Relaxed structures from a DFT study of these cases:
- a 2-atom Ag cluster on bare GaN(10-10)
- a single Ag adatom on bare GaN(10-10)
- a 3-atom Ag cluster on bare GaN(10-10)
- a 4-atom Ag cluster on bare GaN(10-10)
- a 5-atom Ag cluster on bare GaN(10-10)
- a 6-atom Ag cluster on bare GaN(10-10)

They can include metastable forms and reference structures, such as a clean host or a free molecule. Learned potentials proposed many of the starting structures, and made any amorphous part.

A slab (AgGa48N48, net moment 1 μB), relaxed in r2SCAN+rVV10 with the first 48 atoms held:
97
Lattice="10.8451 0 0 -4.9375 9.0948 0 0 0 27.6" pbc="T T F"
N 8.517 0.959 2
N 0.464 2.475 2
N 3.256 3.991 2
N 6.048 5.507 2
N -2.005 7.022 2
N 0.787 8.538 2
Ga 1.319 0.9 2.248
Ga 4.111 2.416 2.248
Ga 6.903 3.932 2.248
Ga -1.15 5.448 2.248
Ga 1.642 6.964 2.248
Ga 4.434 8.479 2.248
Ga 6.825 0.746 2.797
Ga -1.228 2.262 2.797
Ga 1.564 3.778 2.797
Ga 4.356 5.293 2.797
Ga -3.697 6.809 2.797
Ga -0.904 8.325 2.797
N 3.105 0.939 2.882
N 5.898 2.455 2.882
N -2.156 3.97 2.882
N 0.637 5.486 2.882
N 3.429 7.002 2.882
N -4.624 8.518 2.882
N 7.118 0.207 4.729
N -0.935 1.723 4.729
N 1.857 3.238 4.729
N 4.649 4.754 4.729
N -3.404 6.27 4.729
N -0.612 7.786 4.729
Ga -0.011 0.02 4.779
Ga 2.781 1.536 4.779
Ga 5.573 3.052 4.779
Ga -2.48 4.567 4.779
Ga 0.312 6.083 4.779
Ga 3.105 7.599 4.779
N 1.699 0.199 5.649
Ga 8.215 1.514 5.622
N 4.491 1.715 5.649
Ga 0.162 3.03 5.622
N 7.284 3.231 5.649
Ga 2.955 4.546 5.622
N -0.77 4.747 5.649
Ga 5.747 6.062 5.622
N 2.023 6.263 5.649
Ga -2.306 7.578 5.622
N 4.815 7.778 5.649
Ga 0.486 9.093 5.622
Ga 1.395 0.762 7.506
N 8.517 0.958 7.475
Ga 4.189 2.268 7.511
N 0.455 2.472 7.483
Ga 6.983 3.786 7.508
N 3.254 3.986 7.482
Ga -1.068 5.302 7.511
N 6.05 5.504 7.48
Ga 1.717 6.824 7.506
N -2 7.021 7.482
Ga 4.509 8.343 7.499
N 0.795 8.543 7.483
Ga 4.342 5.315 8.345
Ga -3.707 6.833 8.345
Ga 6.821 0.792 8.375
N 3.087 0.961 8.406
Ga 9.581 2.289 8.375
N 5.88 2.485 8.399
Ga 1.542 3.804 8.351
N -2.171 4.001 8.399
N 0.628 5.514 8.406
N 3.424 7.024 8.399
Ga -0.914 8.358 8.351
N 6.205 8.534 8.4
N 7.137 0.194 10.236
N 9.91 1.7 10.237
N 4.663 4.724 10.25
N -3.386 6.242 10.25
Ga 0.019 0.019 10.289
Ga 2.802 1.503 10.341
Ga 5.612 3.002 10.335
N 1.872 3.211 10.252
Ga 8.386 4.508 10.334
Ga 0.329 6.049 10.34
Ga 3.089 7.573 10.288
N -0.597 7.759 10.253
Ga 5.361 0.141 10.88
Ga 0.078 3.161 10.878
Ga 2.874 4.687 10.878
Ga 5.688 6.17 10.882
Ga -2.38 7.722 10.878
N 1.69 0.197 11.14
N 4.493 1.711 11.132
N 7.289 3.222 11.122
N -0.766 4.744 11.13
N 2.03 6.269 11.14
N 4.818 7.772 11.133
Ga 8.168 1.601 11.167
Ag 4.145 8.994 12.87

A slab (AgGa48N48, net moment 1 μB), relaxed in PBEsol with the first 48 atoms held:
97
Lattice="10.8451 0 0 -4.9375 9.0948 0 0 0 27.6" pbc="T T F"
N 8.517 0.959 2
N 0.464 2.475 2
N 3.256 3.991 2
N 6.048 5.507 2
N -2.005 7.022 2
N 0.787 8.538 2
Ga 1.319 0.9 2.248
Ga 4.111 2.416 2.248
Ga 6.903 3.932 2.248
Ga -1.15 5.448 2.248
Ga 1.642 6.964 2.248
Ga 4.434 8.479 2.248
Ga 6.825 0.746 2.797
Ga -1.228 2.262 2.797
Ga 1.564 3.778 2.797
Ga 4.356 5.293 2.797
Ga -3.697 6.809 2.797
Ga -0.904 8.325 2.797
N 3.105 0.939 2.882
N 5.898 2.455 2.882
N -2.156 3.97 2.882
N 0.637 5.486 2.882
N 3.429 7.002 2.882
N -4.624 8.518 2.882
N 7.118 0.207 4.729
N -0.935 1.723 4.729
N 1.857 3.238 4.729
N 4.649 4.754 4.729
N -3.404 6.27 4.729
N -0.612 7.786 4.729
Ga -0.011 0.02 4.779
Ga 2.781 1.536 4.779
Ga 5.573 3.052 4.779
Ga -2.48 4.567 4.779
Ga 0.312 6.083 4.779
Ga 3.105 7.599 4.779
N 1.699 0.199 5.649
Ga 8.215 1.514 5.622
N 4.491 1.715 5.649
Ga 0.162 3.03 5.622
N 7.284 3.231 5.649
Ga 2.955 4.546 5.622
N -0.77 4.747 5.649
Ga 5.747 6.062 5.622
N 2.023 6.263 5.649
Ga -2.306 7.578 5.622
N 4.815 7.778 5.649
Ga 0.486 9.093 5.622
Ga 1.394 0.761 7.51
N 8.517 0.959 7.479
Ga 4.189 2.268 7.514
N 0.455 2.472 7.487
Ga 6.982 3.786 7.511
N 3.254 3.987 7.486
Ga -1.069 5.302 7.514
N 6.049 5.504 7.484
Ga 1.718 6.824 7.51
N -2.001 7.022 7.486
Ga 4.508 8.343 7.503
N 0.794 8.544 7.487
Ga 6.82 0.792 8.381
N 3.086 0.963 8.415
Ga 9.581 2.291 8.382
N 5.879 2.487 8.409
Ga 1.542 3.804 8.359
N -2.173 4.003 8.409
Ga 4.343 5.315 8.356
N 0.627 5.515 8.415
Ga -3.707 6.832 8.356
N 3.425 7.026 8.41
Ga -0.915 8.358 8.359
N 6.203 8.534 8.41
N 7.135 0.194 10.245
N 9.911 1.701 10.245
Ga 0.021 0.021 10.302
Ga 5.613 3.001 10.346
N 1.872 3.211 10.262
Ga 8.387 4.506 10.346
N 4.665 4.723 10.264
N -3.386 6.239 10.264
Ga 3.087 7.573 10.302
N -0.597 7.757 10.262
Ga 2.802 1.503 10.35
Ga 0.329 6.048 10.35
Ga 5.356 0.146 10.885
Ga 0.075 3.167 10.885
Ga 2.872 4.691 10.885
Ga 5.685 6.175 10.895
Ga -2.383 7.726 10.885
N 7.29 3.22 11.144
N 1.689 0.202 11.162
Ga 8.171 1.597 11.176
N 4.489 1.717 11.155
N -0.77 4.75 11.155
N 2.026 6.273 11.162
N 4.813 7.782 11.16
Ag 4.153 8.996 12.872

A slab (AgGa48N48, net moment 1 μB), relaxed in rev-vdW-DF2 with the first 48 atoms held:
97
Lattice="10.8451 0 0 -4.9375 9.0948 0 0 0 27.6" pbc="T T F"
N 8.517 0.959 2
N 0.464 2.475 2
N 3.256 3.991 2
N 6.048 5.507 2
N -2.005 7.022 2
N 0.787 8.538 2
Ga 1.319 0.9 2.248
Ga 4.111 2.416 2.248
Ga 6.903 3.932 2.248
Ga -1.15 5.448 2.248
Ga 1.642 6.964 2.248
Ga 4.434 8.479 2.248
Ga 6.825 0.746 2.797
Ga -1.228 2.262 2.797
Ga 1.564 3.778 2.797
Ga 4.356 5.293 2.797
Ga -3.697 6.809 2.797
Ga -0.904 8.325 2.797
N 3.105 0.939 2.882
N 5.898 2.455 2.882
N -2.156 3.97 2.882
N 0.637 5.486 2.882
N 3.429 7.002 2.882
N -4.624 8.518 2.882
N 7.118 0.207 4.729
N -0.935 1.723 4.729
N 1.857 3.238 4.729
N 4.649 4.754 4.729
N -3.404 6.27 4.729
N -0.612 7.786 4.729
Ga -0.011 0.02 4.779
Ga 2.781 1.536 4.779
Ga 5.573 3.052 4.779
Ga -2.48 4.567 4.779
Ga 0.312 6.083 4.779
Ga 3.105 7.599 4.779
N 1.699 0.199 5.649
Ga 8.215 1.514 5.622
N 4.491 1.715 5.649
Ga 0.162 3.03 5.622
N 7.284 3.231 5.649
Ga 2.955 4.546 5.622
N -0.77 4.747 5.649
Ga 5.747 6.062 5.622
N 2.023 6.263 5.649
Ga -2.306 7.578 5.622
N 4.815 7.778 5.649
Ga 0.486 9.093 5.622
Ga 1.397 0.758 7.529
N 8.517 0.959 7.494
Ga 4.191 2.265 7.533
N 0.455 2.473 7.501
Ga 6.984 3.782 7.53
N 3.254 3.987 7.5
Ga -1.067 5.298 7.533
N 6.049 5.504 7.498
Ga 1.719 6.821 7.529
N -2.001 7.022 7.5
Ga 4.51 8.339 7.522
N 0.794 8.544 7.501
Ga 6.823 0.785 8.417
Ga 9.585 2.285 8.417
N 5.88 2.486 8.447
Ga 1.545 3.8 8.393
N -2.172 4.002 8.447
Ga 4.345 5.311 8.388
Ga -3.705 6.828 8.388
N 3.424 7.025 8.447
Ga -0.913 8.353 8.393
N 6.204 8.534 8.447
N 3.087 0.962 8.453
N 0.627 5.515 8.453
N 7.139 0.195 10.294
N 9.908 1.699 10.294
N 1.873 3.211 10.308
N 4.664 4.723 10.308
N -3.386 6.24 10.308
N -0.597 7.757 10.308
Ga 0.022 0.015 10.352
Ga 2.804 1.499 10.404
Ga 5.614 2.997 10.399
Ga 8.389 4.504 10.399
Ga 0.331 6.044 10.404
Ga 3.091 7.569 10.353
Ga 5.362 0.136 10.971
Ga 0.08 3.156 10.972
Ga 2.877 4.682 10.974
Ga 5.692 6.162 10.982
Ga -2.378 7.717 10.974
N 1.686 0.203 11.237
N 4.489 1.717 11.231
N 7.287 3.224 11.22
N -0.77 4.75 11.231
N 2.027 6.276 11.237
N 4.814 7.78 11.232
Ga 8.174 1.592 11.256
Ag 4.162 8.992 13.005

A slab (Ag2Ga48N48), relaxed in r2SCAN+rVV10 with the first 48 atoms held:
98
Lattice="10.8451 0 0 -4.9375 9.0948 0 0 0 27.6" pbc="T T F"
N 8.517 0.959 2
N 0.464 2.475 2
N 3.256 3.991 2
N 6.048 5.507 2
N -2.005 7.022 2
N 0.787 8.538 2
Ga 1.319 0.9 2.248
Ga 4.111 2.416 2.248
Ga 6.903 3.932 2.248
Ga -1.15 5.448 2.248
Ga 1.642 6.964 2.248
Ga 4.434 8.479 2.248
Ga 6.825 0.746 2.797
Ga -1.228 2.262 2.797
Ga 1.564 3.778 2.797
Ga 4.356 5.293 2.797
Ga -3.697 6.809 2.797
Ga -0.904 8.325 2.797
N 3.105 0.939 2.882
N 5.898 2.455 2.882
N -2.156 3.97 2.882
N 0.637 5.486 2.882
N 3.429 7.002 2.882
N -4.624 8.518 2.882
N 7.118 0.207 4.729
N -0.935 1.723 4.729
N 1.857 3.238 4.729
N 4.649 4.754 4.729
N -3.404 6.27 4.729
N -0.612 7.786 4.729
Ga -0.011 0.02 4.779
Ga 2.781 1.536 4.779
Ga 5.573 3.052 4.779
Ga -2.48 4.567 4.779
Ga 0.312 6.083 4.779
Ga 3.105 7.599 4.779
N 1.699 0.199 5.649
Ga 8.215 1.514 5.622
N 4.491 1.715 5.649
Ga 0.162 3.03 5.622
N 7.284 3.231 5.649
Ga 2.955 4.546 5.622
N -0.77 4.747 5.649
Ga 5.747 6.062 5.622
N 2.023 6.263 5.649
Ga -2.306 7.578 5.622
N 4.815 7.778 5.649
Ga 0.486 9.093 5.622
Ga 1.394 0.752 7.506
N 8.512 0.957 7.49
Ga 4.195 2.275 7.507
N 0.459 2.47 7.481
Ga 6.98 3.788 7.52
N 3.265 3.993 7.482
Ga -1.082 5.308 7.5
N 6.059 5.513 7.495
Ga 1.722 6.825 7.502
N -2.012 7.018 7.467
Ga 4.515 8.332 7.514
N 0.79 8.539 7.469
Ga 1.555 3.797 8.34
Ga -0.933 8.357 8.339
Ga 6.798 0.766 8.369
N 3.09 0.975 8.389
Ga 9.598 2.287 8.358
N 5.881 2.478 8.428
N -2.163 4 8.426
Ga 4.349 5.326 8.36
N 0.623 5.494 8.381
Ga -3.692 6.852 8.394
N 3.411 7.026 8.412
N -4.639 8.546 8.411
N -0.608 7.757 10.147
N 1.871 3.214 10.248
N 7.117 0.177 10.275
Ga 2.791 1.478 10.306
N 9.92 1.701 10.265
Ga 8.361 4.545 10.341
N 4.665 4.723 10.271
Ga 0.338 6.075 10.255
N -3.372 6.267 10.284
Ga 3.122 7.57 10.346
Ga -4.912 9.074 10.343
Ga 5.585 3.002 10.367
Ga 5.329 0.07 10.946
Ga 8.131 1.649 10.895
Ga 0.1 3.154 10.894
Ga 2.875 4.693 10.878
Ga 5.685 6.207 10.896
N 1.701 0.208 11.138
N 2.002 6.261 11.133
Ga -2.314 7.682 11.137
N 4.814 7.777 11.139
N 4.475 1.686 11.167
N 7.284 3.231 11.162
N -0.757 4.757 11.175
Ag -0.974 6.247 12.874
Ag -1.201 8.861 13.195

A slab (Ag2Ga48N48), relaxed in r2SCAN+rVV10 with the first 48 atoms held:
98
Lattice="10.8451 0 0 -4.9375 9.0948 0 0 0 27.6" pbc="T T F"
N 8.517 0.959 2
N 0.464 2.475 2
N 3.256 3.991 2
N 6.048 5.507 2
N -2.005 7.022 2
N 0.787 8.538 2
Ga 1.319 0.9 2.248
Ga 4.111 2.416 2.248
Ga 6.903 3.932 2.248
Ga -1.15 5.448 2.248
Ga 1.642 6.964 2.248
Ga 4.434 8.479 2.248
Ga 6.825 0.746 2.797
Ga -1.228 2.262 2.797
Ga 1.564 3.778 2.797
Ga 4.356 5.293 2.797
Ga -3.697 6.809 2.797
Ga -0.904 8.325 2.797
N 3.105 0.939 2.882
N 5.898 2.455 2.882
N -2.156 3.97 2.882
N 0.637 5.486 2.882
N 3.429 7.002 2.882
N -4.624 8.518 2.882
N 7.118 0.207 4.729
N -0.935 1.723 4.729
N 1.857 3.238 4.729
N 4.649 4.754 4.729
N -3.404 6.27 4.729
N -0.612 7.786 4.729
Ga -0.011 0.02 4.779
Ga 2.781 1.536 4.779
Ga 5.573 3.052 4.779
Ga -2.48 4.567 4.779
Ga 0.312 6.083 4.779
Ga 3.105 7.599 4.779
N 1.699 0.199 5.649
Ga 8.215 1.514 5.622
N 4.491 1.715 5.649
Ga 0.162 3.03 5.622
N 7.284 3.231 5.649
Ga 2.955 4.546 5.622
N -0.77 4.747 5.649
Ga 5.747 6.062 5.622
N 2.023 6.263 5.649
Ga -2.306 7.578 5.622
N 4.815 7.778 5.649
Ga 0.486 9.093 5.622
Ga 1.39 0.753 7.505
N 8.506 0.953 7.494
Ga 4.194 2.274 7.505
N 0.457 2.468 7.482
Ga 6.982 3.786 7.513
N 3.264 3.991 7.48
Ga -1.078 5.306 7.501
N 6.053 5.509 7.49
Ga 1.723 6.831 7.498
N -2.008 7.019 7.467
Ga 4.513 8.337 7.521
N 0.796 8.541 7.465
Ga 1.554 3.796 8.336
Ga -0.918 8.367 8.331
Ga 6.788 0.767 8.389
N 3.083 0.972 8.384
Ga 9.594 2.286 8.357
N 5.882 2.482 8.408
N -2.165 3.998 8.41
Ga 4.344 5.324 8.355
N 0.638 5.5 8.376
Ga -3.7 6.845 8.366
N 3.407 7.024 8.425
N -4.635 8.545 8.428
N -0.59 7.765 10.132
N 1.87 3.214 10.243
Ga 0.306 6.058 10.245
N 7.104 0.179 10.279
Ga 2.822 1.497 10.298
N -0.918 1.691 10.267
Ga 5.585 3.001 10.34
Ga 8.379 4.538 10.342
N 4.658 4.734 10.261
N -3.381 6.253 10.269
Ga 3.125 7.592 10.341
Ga -4.913 9.079 10.368
Ga 8.127 1.649 10.89
Ga 0.081 3.178 10.871
Ga 2.879 4.674 10.888
Ga 5.678 6.206 10.89
Ga -2.311 7.687 10.944
Ga 5.339 0.06 11.117
N 4.483 1.714 11.129
N 7.282 3.233 11.135
N -0.757 4.766 11.127
N 1.736 0.196 11.165
N 2.001 6.265 11.176
N 4.814 7.777 11.16
Ag 0.803 7.254 12.863
Ag -1.288 8.857 13.133

A slab (Ag2Ga48N48), relaxed in r2SCAN+rVV10 with the first 48 atoms held:
98
Lattice="10.8451 0 0 -4.9375 9.0948 0 0 0 27.6" pbc="T T F"
N 8.517 0.959 2
N 0.464 2.475 2
N 3.256 3.991 2
N 6.048 5.507 2
N -2.005 7.022 2
N 0.787 8.538 2
Ga 1.319 0.9 2.248
Ga 4.111 2.416 2.248
Ga 6.903 3.932 2.248
Ga -1.15 5.448 2.248
Ga 1.642 6.964 2.248
Ga 4.434 8.479 2.248
Ga 6.825 0.746 2.797
Ga -1.228 2.262 2.797
Ga 1.564 3.778 2.797
Ga 4.356 5.293 2.797
Ga -3.697 6.809 2.797
Ga -0.904 8.325 2.797
N 3.105 0.939 2.882
N 5.898 2.455 2.882
N -2.156 3.97 2.882
N 0.637 5.486 2.882
N 3.429 7.002 2.882
N -4.624 8.518 2.882
N 7.118 0.207 4.729
N -0.935 1.723 4.729
N 1.857 3.238 4.729
N 4.649 4.754 4.729
N -3.404 6.27 4.729
N -0.612 7.786 4.729
Ga -0.011 0.02 4.779
Ga 2.781 1.536 4.779
Ga 5.573 3.052 4.779
Ga -2.48 4.567 4.779
Ga 0.312 6.083 4.779
Ga 3.105 7.599 4.779
N 1.699 0.199 5.649
Ga 8.215 1.514 5.622
N 4.491 1.715 5.649
Ga 0.162 3.03 5.622
N 7.284 3.231 5.649
Ga 2.955 4.546 5.622
N -0.77 4.747 5.649
Ga 5.747 6.062 5.622
N 2.023 6.263 5.649
Ga -2.306 7.578 5.622
N 4.815 7.778 5.649
Ga 0.486 9.093 5.622
Ga 1.402 0.758 7.505
N 8.51 0.953 7.482
Ga 4.19 2.27 7.514
N 0.471 2.476 7.481
Ga 6.975 3.79 7.501
N 3.26 3.995 7.492
Ga -1.069 5.316 7.498
N 6.045 5.503 7.467
Ga 1.72 6.822 7.521
N -1.997 7.027 7.466
Ga 4.505 8.332 7.506
N 0.776 8.532 7.495
Ga -1.238 2.281 8.337
Ga -3.71 6.851 8.332
Ga 6.802 0.77 8.359
N 3.089 0.967 8.407
N 5.888 2.482 8.41
Ga 1.552 3.809 8.357
N -2.154 3.984 8.376
Ga 4.354 5.329 8.369
N 0.614 5.509 8.426
N 3.418 7.029 8.428
Ga -0.941 8.346 8.392
N 6.198 8.551 8.384
N -3.381 6.25 10.133
N -0.922 1.698 10.245
Ga 8.359 4.542 10.244
N 7.136 0.174 10.27
Ga 2.794 1.485 10.34
Ga 5.588 3.022 10.342
N 1.866 3.219 10.264
N 4.673 4.738 10.272
Ga 0.332 6.076 10.343
N -0.626 7.758 10.284
Ga -4.909 9.075 10.299
Ga 3.14 7.562 10.368
Ga 5.337 0.133 10.893
Ga 8.136 1.663 10.874
Ga 0.088 3.157 10.893
Ga 2.888 4.691 10.893
Ga 5.745 6.17 10.954
N 1.69 0.201 11.129
N 4.491 1.717 11.134
N 7.296 3.25 11.126
Ga -2.392 7.642 11.121
N -0.792 4.748 11.178
N 2.021 6.261 11.16
N 4.85 7.774 11.166
Ag -2.005 5.73 12.86
Ag 6.743 7.315 13.141

A slab (Ag2Ga48N48), relaxed in PBEsol with the first 48 atoms held:
98
Lattice="10.8451 0 0 -4.9375 9.0948 0 0 0 27.6" pbc="T T F"
N 8.517 0.959 2
N 0.464 2.475 2
N 3.256 3.991 2
N 6.048 5.507 2
N -2.005 7.022 2
N 0.787 8.538 2
Ga 1.319 0.9 2.248
Ga 4.111 2.416 2.248
Ga 6.903 3.932 2.248
Ga -1.15 5.448 2.248
Ga 1.642 6.964 2.248
Ga 4.434 8.479 2.248
Ga 6.825 0.746 2.797
Ga -1.228 2.262 2.797
Ga 1.564 3.778 2.797
Ga 4.356 5.293 2.797
Ga -3.697 6.809 2.797
Ga -0.904 8.325 2.797
N 3.105 0.939 2.882
N 5.898 2.455 2.882
N -2.156 3.97 2.882
N 0.637 5.486 2.882
N 3.429 7.002 2.882
N -4.624 8.518 2.882
N 7.118 0.207 4.729
N -0.935 1.723 4.729
N 1.857 3.238 4.729
N 4.649 4.754 4.729
N -3.404 6.27 4.729
N -0.612 7.786 4.729
Ga -0.011 0.02 4.779
Ga 2.781 1.536 4.779
Ga 5.573 3.052 4.779
Ga -2.48 4.567 4.779
Ga 0.312 6.083 4.779
Ga 3.105 7.599 4.779
N 1.699 0.199 5.649
Ga 8.215 1.514 5.622
N 4.491 1.715 5.649
Ga 0.162 3.03 5.622
N 7.284 3.231 5.649
Ga 2.955 4.546 5.622
N -0.77 4.747 5.649
Ga 5.747 6.062 5.622
N 2.023 6.263 5.649
Ga -2.306 7.578 5.622
N 4.815 7.778 5.649
Ga 0.486 9.093 5.622
Ga 1.39 0.752 7.51
N 8.506 0.952 7.498
Ga 4.194 2.274 7.509
N 0.458 2.468 7.485
Ga 6.982 3.786 7.518
N 3.264 3.991 7.483
Ga -1.077 5.305 7.505
N 6.053 5.51 7.495
Ga 1.723 6.831 7.502
N -2.008 7.018 7.469
Ga 4.513 8.336 7.526
N 0.796 8.542 7.468
Ga 1.555 3.796 8.345
Ga -0.919 8.367 8.336
Ga 6.788 0.766 8.398
N 3.082 0.973 8.393
Ga 9.594 2.285 8.365
N 5.881 2.483 8.418
N -2.166 3.998 8.419
Ga 4.344 5.323 8.364
N 0.639 5.5 8.386
Ga -3.699 6.844 8.377
N 3.406 7.025 8.437
N -4.635 8.545 8.438
N -0.589 7.766 10.138
N 7.102 0.178 10.292
Ga 2.825 1.493 10.313
N -0.917 1.688 10.277
N 1.872 3.212 10.255
N 4.658 4.733 10.274
Ga 0.304 6.057 10.257
N -3.379 6.254 10.282
Ga 5.587 3 10.352
Ga 8.379 4.537 10.352
Ga 3.126 7.593 10.354
Ga -4.911 9.077 10.38
Ga 8.126 1.653 10.894
Ga 0.079 3.182 10.875
Ga 2.878 4.675 10.902
Ga 5.677 6.212 10.895
Ga -2.308 7.688 10.962
Ga 5.335 0.059 11.13
N -0.76 4.768 11.147
N 1.736 0.199 11.188
N 4.483 1.719 11.156
N 7.281 3.237 11.157
N 1.998 6.27 11.204
N 4.812 7.782 11.183
Ag 0.804 7.239 12.849
Ag -1.284 8.813 13.142

A slab (Ag2Ga48N48), relaxed in rev-vdW-DF2 with the first 48 atoms held:
98
Lattice="10.8451 0 0 -4.9375 9.0948 0 0 0 27.6" pbc="T T F"
N 8.517 0.959 2
N 0.464 2.475 2
N 3.256 3.991 2
N 6.048 5.507 2
N -2.005 7.022 2
N 0.787 8.538 2
Ga 1.319 0.9 2.248
Ga 4.111 2.416 2.248
Ga 6.903 3.932 2.248
Ga -1.15 5.448 2.248
Ga 1.642 6.964 2.248
Ga 4.434 8.479 2.248
Ga 6.825 0.746 2.797
Ga -1.228 2.262 2.797
Ga 1.564 3.778 2.797
Ga 4.356 5.293 2.797
Ga -3.697 6.809 2.797
Ga -0.904 8.325 2.797
N 3.105 0.939 2.882
N 5.898 2.455 2.882
N -2.156 3.97 2.882
N 0.637 5.486 2.882
N 3.429 7.002 2.882
N -4.624 8.518 2.882
N 7.118 0.207 4.729
N -0.935 1.723 4.729
N 1.857 3.238 4.729
N 4.649 4.754 4.729
N -3.404 6.27 4.729
N -0.612 7.786 4.729
Ga -0.011 0.02 4.779
Ga 2.781 1.536 4.779
Ga 5.573 3.052 4.779
Ga -2.48 4.567 4.779
Ga 0.312 6.083 4.779
Ga 3.105 7.599 4.779
N 1.699 0.199 5.649
Ga 8.215 1.514 5.622
N 4.491 1.715 5.649
Ga 0.162 3.03 5.622
N 7.284 3.231 5.649
Ga 2.955 4.546 5.622
N -0.77 4.747 5.649
Ga 5.747 6.062 5.622
N 2.023 6.263 5.649
Ga -2.306 7.578 5.622
N 4.815 7.778 5.649
Ga 0.486 9.093 5.622
Ga 1.392 0.749 7.529
N 8.505 0.953 7.512
Ga 4.196 2.27 7.527
N 0.457 2.469 7.499
Ga 6.985 3.783 7.536
N 3.263 3.992 7.498
Ga -1.077 5.302 7.524
N 6.053 5.511 7.508
Ga 1.724 6.828 7.521
N -2.007 7.02 7.487
Ga 4.515 8.334 7.543
N 0.794 8.542 7.485
Ga 6.792 0.762 8.431
N 3.083 0.971 8.432
Ga 9.596 2.282 8.399
Ga 1.556 3.792 8.378
Ga 4.347 5.32 8.396
N 0.637 5.501 8.423
Ga -3.698 6.84 8.41
Ga -0.915 8.36 8.378
N 5.882 2.483 8.453
N -2.166 3.999 8.457
N 3.407 7.026 8.471
N -4.636 8.545 8.472
N -0.588 7.768 10.203
N 7.099 0.176 10.341
N 9.925 1.689 10.321
N 1.871 3.21 10.297
N 4.664 4.733 10.315
Ga 0.309 6.052 10.31
N -3.378 6.254 10.328
Ga 2.825 1.489 10.365
Ga 5.591 2.996 10.401
Ga 8.382 4.534 10.408
Ga 3.129 7.588 10.401
Ga -4.913 9.075 10.429
Ga 8.129 1.642 10.985
Ga 0.084 3.171 10.965
Ga 2.891 4.655 10.984
Ga 5.682 6.203 10.985
Ga -2.311 7.685 11.044
Ga 5.333 0.06 11.207
N 4.48 1.726 11.228
N 7.28 3.238 11.234
N -0.758 4.77 11.223
N 1.728 0.202 11.253
N 2.005 6.261 11.263
N 4.81 7.783 11.258
Ag 0.876 7.226 12.977
Ag -1.273 8.749 13.314

A slab (Ag3Ga48N48, net moment 1 μB), relaxed in r2SCAN+rVV10 with the first 48 atoms held:
99
Lattice="10.8451 0 0 -4.9375 9.0948 0 0 0 27.6" pbc="T T F"
N 8.517 0.959 2
N 0.464 2.475 2
N 3.256 3.991 2
N 6.048 5.507 2
N -2.005 7.022 2
N 0.787 8.538 2
Ga 1.319 0.9 2.248
Ga 4.111 2.416 2.248
Ga 6.903 3.932 2.248
Ga -1.15 5.448 2.248
Ga 1.642 6.964 2.248
Ga 4.434 8.479 2.248
Ga 6.825 0.746 2.797
Ga -1.228 2.262 2.797
Ga 1.564 3.778 2.797
Ga 4.356 5.293 2.797
Ga -3.697 6.809 2.797
Ga -0.904 8.325 2.797
N 3.105 0.939 2.882
N 5.898 2.455 2.882
N -2.156 3.97 2.882
N 0.637 5.486 2.882
N 3.429 7.002 2.882
N -4.624 8.518 2.882
N 7.118 0.207 4.729
N -0.935 1.723 4.729
N 1.857 3.238 4.729
N 4.649 4.754 4.729
N -3.404 6.27 4.729
N -0.612 7.786 4.729
Ga -0.011 0.02 4.779
Ga 2.781 1.536 4.779
Ga 5.573 3.052 4.779
Ga -2.48 4.567 4.779
Ga 0.312 6.083 4.779
Ga 3.105 7.599 4.779
N 1.699 0.199 5.649
Ga 8.215 1.514 5.622
N 4.491 1.715 5.649
Ga 0.162 3.03 5.622
N 7.284 3.231 5.649
Ga 2.955 4.546 5.622
N -0.77 4.747 5.649
Ga 5.747 6.062 5.622
N 2.023 6.263 5.649
Ga -2.306 7.578 5.622
N 4.815 7.778 5.649
Ga 0.486 9.093 5.622
Ga 1.395 0.757 7.511
N 8.523 0.96 7.481
Ga 4.181 2.283 7.498
N 0.473 2.48 7.486
Ga 6.977 3.8 7.498
N 3.259 3.994 7.473
Ga -1.073 5.306 7.511
N 6.044 5.506 7.472
Ga 1.719 6.815 7.507
N -2.016 7.016 7.487
Ga 4.518 8.334 7.507
N 0.784 8.533 7.481
Ga 6.816 0.764 8.338
Ga -0.925 8.343 8.349
N 3.102 0.964 8.405
Ga -1.232 2.29 8.351
N 5.891 2.467 8.393
Ga 1.568 3.821 8.375
N 8.669 3.987 8.407
Ga 4.337 5.333 8.379
N 0.62 5.514 8.41
Ga 7.109 6.829 8.38
N 3.41 7.037 8.386
N -4.639 8.547 8.409
N 7.134 0.181 10.246
N 1.879 3.222 10.247
N 4.658 4.745 10.191
Ga 2.77 1.502 10.305
N -0.915 1.695 10.258
Ga 5.574 3.051 10.253
Ga -2.447 4.562 10.309
Ga 0.353 6.037 10.347
N 7.438 6.243 10.252
Ga 3.14 7.534 10.306
N -0.6 7.75 10.257
Ga 5.91 9.055 10.346
Ga 5.36 0.107 10.875
Ga 8.158 1.63 10.879
Ga 0.104 3.174 10.884
Ga -2.395 7.706 10.883
N 1.703 0.2 11.143
N 4.5 1.708 11.143
N 7.282 3.223 11.146
Ga 2.933 4.632 11.121
N -0.773 4.741 11.147
Ga 5.688 6.133 11.146
N 2.037 6.262 11.13
N 4.802 7.771 11.135
Ag 3.954 3.002 12.921
Ag 6.453 4.37 12.917
Ag 4.126 5.647 13.339
